Relaxed point defects in LiCoV4O8 (R-3m)

Each is one defect in a periodic cell, named by the atoms that it adds and removes. Nearby atoms may have rearranged, and its site needn't be the most stable one. Unless it was free, the lattice is the bulk crystal's, which may come from another functional.

One O vacancy (Co6Li6O47V24, net moment 24 μB), relaxed in r2SCAN:
83
Lattice="8.7794 5.0688 0 0 -10.1376 0 -2.9265 -1.6896 -9.578" pbc="T T T"
V -2.897 -11.802 -9.567
V -0.01 -6.799 -9.567
V 2.813 -1.628 -9.563
Co 2.915 -5.048 -8.977
Co 5.827 0 -8.968
Co 0.289 -0.168 -8.849
O 4.195 -0.88 -8.351
O 0.04 -8.375 -8.336
O -1.358 -5.986 -8.317
O 1.321 -5.98 -8.339
O 4.515 -5.96 -8.326
O 2.86 -3.197 -8.349
O -1.5 -0.917 -8.33
O 5.839 1.847 -8.335
O 2.929 -8.423 -8.244
O -0.021 -3.395 -8.238
O 5.828 -3.367 -8.249
V -1.456 -7.626 -7.167
V 5.883 -5.063 -7.163
V 1.399 -2.473 -7.183
V 2.841 0.022 -7.188
V 1.464 -7.621 -7.132
V 4.385 -7.592 -7.118
V -0.007 -5.07 -7.111
V -1.445 -2.522 -7.124
V 4.366 -2.522 -7.134
O 2.855 -1.649 -6.185
O 0.015 -6.763 -6.134
O 4.248 0.931 -6.053
O 5.863 3.372 -6.133
O -1.587 -9.221 -6.033
O 1.574 -9.226 -6.005
O 2.919 -6.887 -6.032
O -1.351 -4.147 -6.025
O 1.318 -4.149 -6.042
O 4.524 -4.146 -6.046
O 0.002 -1.824 -5.993
O 5.853 -1.845 -6.048
Li -0.005 -10.132 -5.359
Li 2.927 -5.05 -5.388
Li 5.834 -0.007 -5.4
V 0.009 -3.395 -4.768
V 5.854 -3.381 -4.772
V 2.936 1.694 -4.79
Li 0.009 -6.766 -4.21
Li 2.903 -1.664 -4.237
Li 5.847 3.375 -4.207
O 4.49 -2.599 -3.557
O 1.587 -7.678 -3.527
O 2.929 -5.097 -3.453
O 0.011 -4.941 -3.541
O 5.859 -4.941 -3.533
O 1.352 -2.603 -3.529
O 7.211 -2.61 -3.541
O 5.854 -0.003 -3.469
O 2.941 0.151 -3.544
O 4.272 2.45 -3.543
O 7.435 2.476 -3.528
O 0.033 0.015 -3.438
V 1.49 -4.232 -2.451
V 4.381 -4.216 -2.461
V 7.333 -4.237 -2.458
V 5.85 -1.697 -2.461
V 7.32 0.845 -2.451
V 2.929 -6.797 -2.418
V -0.006 -1.689 -2.437
V 4.413 0.827 -2.432
V 1.497 0.864 -2.41
O 5.862 -3.385 -1.36
O 4.274 -5.842 -1.267
O 0.015 -3.397 -1.349
O 1.349 -0.779 -1.251
O 4.504 -0.808 -1.253
O 7.159 -0.758 -1.26
O 2.983 1.657 -1.29
O 0.003 -8.578 -1.236
O 1.582 -5.856 -1.235
O 2.939 -3.537 -1.235
O 5.867 1.567 -1.249
O 7.449 4.299 -1.241
Co -0.035 -6.738 -0.612
Co 5.852 -6.744 -0.609
Co 2.919 -1.703 -0.6
